Relaxed structures from a DFT study of the Ta-terminated rock-salt TaN(111) / bcc W(110) junction

They can include metastable forms and reference structures, such as a clean host or a free molecule. Learned potentials proposed many of the starting structures, and made any amorphous part.

The stack (20 N, 20 Ta and 30 W atoms), relaxed in r2SCAN under constraints:
70
Lattice="5.4368 0 0 -2.7184 7.7673 0 0 0 34" pbc="T T F"
N 1.865 0 6.5
N 4.583 1.553 6.5
N 1.865 3.107 6.5
N -0.854 4.66 6.5
N 1.865 6.214 6.5
Ta 3.67 0 7.761
Ta 0.952 1.553 7.761
Ta 3.67 3.107 7.761
Ta 0.952 4.66 7.761
Ta -1.766 6.214 7.761
N 0.039 0 9.022
N 2.758 1.553 9.022
N 0.039 3.107 9.022
N 2.758 4.66 9.022
N 0.039 6.214 9.022
Ta 4.468 1.558 10.319
Ta 2.077 0.008 10.371
Ta 2.072 3.081 10.379
Ta -0.985 4.694 10.36
Ta 1.867 6.218 10.392
N 0.881 4.529 11.438
N 0.952 1.533 11.544
N -1.67 6.342 11.681
N 3.829 0.106 11.777
N 3.872 3.124 11.779
Ta 2.748 4.743 12.794
Ta 0.306 6.157 12.798
Ta 2.724 1.686 12.922
Ta 0.302 3.121 12.965
Ta 0.221 0.114 13.062
N -0.83 4.829 14.034
N 4.613 1.631 14.139
N -0.614 7.724 14.079
N 1.959 6.25 14.176
N 2.151 3.242 14.282
Ta 3.813 0.066 15.403
Ta 3.995 3.224 15.384
Ta 0.98 4.626 15.368
Ta -1.714 6.397 15.446
Ta 1.201 1.597 15.451
W 2.43 0.073 17.819
W 5.194 0.071 17.817
W 3.295 2.609 17.846
W 0.572 2.708 17.804
W -1.114 5.2 17.788
W 1.606 5.3 17.834
W 1.527 1.36 20.085
W 4.254 1.363 20.083
W -0.273 3.954 20.07
W 2.448 3.956 20.083
W 0.638 6.546 20.081
W -2.069 6.55 20.079
W 2.447 0.069 22.321
W 5.165 0.071 22.321
W 0.633 2.659 22.321
W 3.353 2.658 22.315
W -1.176 5.247 22.322
W 1.542 5.249 22.313
W 1.54 1.365 24.571
W 4.259 1.365 24.571
W -0.272 3.954 24.571
W 2.447 3.954 24.571
W -2.084 6.543 24.571
W 0.634 6.543 24.571
W 2.447 0.07 26.82
W 5.165 0.07 26.82
W 0.634 2.66 26.82
W 3.353 2.66 26.82
W -1.178 5.249 26.82
W 1.54 5.249 26.82

The stack (20 N, 20 Ta and 30 W atoms), relaxed in r2SCAN under constraints:
70
Lattice="5.4368 0 0 -2.7184 7.7673 0 0 0 34" pbc="T T F"
N 1.865 0 6.5
N 4.583 1.553 6.5
N 1.865 3.107 6.5
N -0.854 4.66 6.5
N 1.865 6.214 6.5
Ta 3.67 0 7.761
Ta 0.952 1.553 7.761
Ta 3.67 3.107 7.761
Ta 0.952 4.66 7.761
Ta -1.766 6.214 7.761
N 0.039 0 9.022
N 2.758 1.553 9.022
N 0.039 3.107 9.022
N 2.758 4.66 9.022
N 0.039 6.214 9.022
Ta 1.727 3.096 10.339
Ta 1.735 6.237 10.316
Ta 4.752 1.593 10.401
Ta -0.651 4.658 10.365
Ta -0.721 7.717 10.41
N 3.624 3.151 11.489
N -1.814 6.143 11.454
N 3.869 0.044 11.74
N 1.172 1.535 11.75
N 1.143 4.683 11.757
Ta 0.055 3.098 12.819
Ta 0.043 6.258 12.821
Ta -2.347 7.678 12.937
Ta 3.068 1.648 12.995
Ta 3.029 4.692 12.962
N 1.91 3.234 14.046
N 1.942 6.194 14.047
N -0.507 1.501 14.203
N -0.606 4.63 14.203
N -0.539 7.756 14.236
Ta 1.341 1.582 15.35
Ta 3.778 2.999 15.356
Ta -1.499 6.204 15.42
Ta 1.132 4.75 15.462
Ta 1.35 7.717 15.511
W 0.584 0.983 17.817
W 3.306 1.082 17.812
W 1.616 3.556 17.804
W -1.115 3.683 17.843
W -0.22 6.203 17.818
W 2.447 6.206 17.842
W -0.259 2.324 20.086
W 2.458 2.32 20.076
W 0.662 4.919 20.091
W 3.374 4.915 20.083
W -1.166 7.504 20.089
W 1.544 7.497 20.082
W 0.646 1.028 22.318
W 3.366 1.028 22.328
W -1.163 3.617 22.319
W 1.557 3.62 22.325
W -0.259 6.208 22.324
W 2.461 6.207 22.326
W -0.257 2.325 24.576
W 2.461 2.325 24.576
W 0.649 4.914 24.576
W 3.368 4.914 24.576
W -1.163 7.503 24.576
W 1.555 7.503 24.576
W 0.649 1.03 26.825
W 3.368 1.03 26.825
W -1.163 3.619 26.825
W 1.555 3.619 26.825
W -0.257 6.209 26.825
W 2.461 6.209 26.825

The stack (20 N, 20 Ta and 30 W atoms), relaxed in r2SCAN under constraints:
70
Lattice="5.4368 0 0 -2.7184 7.7673 0 0 0 34" pbc="T T F"
N 1.865 0 6.5
N 4.583 1.553 6.5
N 1.865 3.107 6.5
N -0.854 4.66 6.5
N 1.865 6.214 6.5
Ta 3.67 0 7.761
Ta 0.952 1.553 7.761
Ta 3.67 3.107 7.761
Ta 0.952 4.66 7.761
Ta -1.766 6.214 7.761
N 0.039 0 9.022
N 2.758 1.553 9.022
N 0.039 3.107 9.022
N 2.758 4.66 9.022
N 0.039 6.214 9.022
Ta 1.736 0.03 10.317
Ta -0.987 4.664 10.334
Ta 4.664 1.513 10.407
Ta 2.05 3.137 10.392
Ta 2.067 6.202 10.369
N 0.894 7.671 11.444
N 0.914 4.687 11.5
N 1.123 1.62 11.723
N 3.885 3.129 11.758
N -1.58 6.244 11.757
Ta 0.033 0.058 12.808
Ta 2.76 4.683 12.834
Ta 3.079 1.475 12.888
Ta 0.319 3.203 13.015
Ta 0.303 6.255 12.962
N 1.937 0.009 14.043
N -0.82 4.812 14.056
N 4.852 1.542 14.23
N 2.198 3.059 14.18
N 2.1 6.208 14.207
Ta 4.033 3.154 15.338
Ta 1.041 4.561 15.357
Ta 1.188 7.759 15.418
Ta 1.307 1.529 15.503
Ta -1.604 6.33 15.465
W 2.401 0.033 17.839
W 5.17 0.029 17.817
W 3.252 2.579 17.809
W 0.54 2.671 17.804
W -1.151 5.146 17.803
W 1.552 5.282 17.842
W 1.495 1.327 20.078
W 4.221 1.333 20.085
W -0.311 3.915 20.071
W 2.41 3.92 20.081
W -2.106 6.517 20.089
W 0.605 6.511 20.08
W 2.41 0.037 22.323
W 5.126 0.038 22.321
W 0.597 2.626 22.324
W 3.314 2.625 22.314
W -1.213 5.216 22.321
W 1.504 5.214 22.316
W 1.502 1.333 24.573
W 4.221 1.333 24.573
W -0.31 3.922 24.573
W 2.408 3.922 24.573
W -2.122 6.511 24.573
W 0.596 6.511 24.573
W 2.408 0.038 26.822
W 5.127 0.038 26.822
W 0.596 2.627 26.822
W 3.315 2.627 26.822
W -1.216 5.216 26.822
W 1.502 5.216 26.822

One of the parted halves (20 N and 20 Ta atoms), relaxed in r2SCAN with the first 15 atoms held:
40
Lattice="5.4368 0 0 -2.7184 7.7673 0 0 0 34" pbc="T T F"
N 1.865 0 6.5
N 4.583 1.553 6.5
N 1.865 3.107 6.5
N -0.854 4.66 6.5
N 1.865 6.214 6.5
Ta 3.67 0 7.761
Ta 0.952 1.553 7.761
Ta 3.67 3.107 7.761
Ta 0.952 4.66 7.761
Ta -1.766 6.214 7.761
N 0.039 0 9.022
N 2.758 1.553 9.022
N 0.039 3.107 9.022
N 2.758 4.66 9.022
N 0.039 6.214 9.022
Ta 4.451 1.496 10.33
Ta -0.99 4.715 10.334
Ta 2.014 0.031 10.355
Ta 2.046 3.106 10.358
Ta 1.994 6.18 10.36
N 0.917 1.581 11.501
N 0.899 4.617 11.491
N 3.846 3.104 11.74
N -1.625 6.282 11.747
N 1.09 7.718 11.755
Ta 2.75 1.573 12.886
Ta 2.755 4.662 12.859
Ta 0.287 0.126 13.035
Ta 0.278 3.109 12.98
Ta 0.298 6.09 13.018
N -0.891 4.623 14.044
N 4.547 1.601 14.053
N 2.118 6.32 14.161
N -0.601 7.658 14.151
N 2.149 3.122 14.27
Ta 1.135 1.553 15.275
Ta 1.135 4.668 15.273
Ta 3.854 0.042 15.354
Ta 3.987 3.113 15.42
Ta -1.579 6.185 15.355

One of the parted halves (30 W atoms), relaxed in r2SCAN with the first 12 atoms held:
30
Lattice="5.4368 0 0 -2.7184 7.7673 0 0 0 34" pbc="T T F"
W -0.257 2.325 24.576
W 2.461 2.325 24.576
W 0.649 4.914 24.576
W 3.368 4.914 24.576
W -1.163 7.503 24.576
W 1.555 7.503 24.576
W 0.649 1.03 26.825
W 3.368 1.03 26.825
W -1.163 3.619 26.825
W 1.555 3.619 26.825
W -0.257 6.209 26.825
W 2.461 6.209 26.825
W 0.648 1.03 17.895
W 3.367 1.031 17.895
W -1.164 3.62 17.895
W 1.555 3.619 17.896
W -0.258 6.209 17.895
W 2.461 6.209 17.895
W -0.258 2.325 20.07
W 2.461 2.325 20.071
W 0.649 4.914 20.071
W 3.367 4.914 20.071
W -1.164 7.503 20.07
W 1.555 7.503 20.071
W 0.649 1.03 22.324
W 3.367 1.03 22.324
W -1.164 3.619 22.324
W 1.555 3.619 22.324
W -0.258 6.209 22.324
W 2.461 6.208 22.324
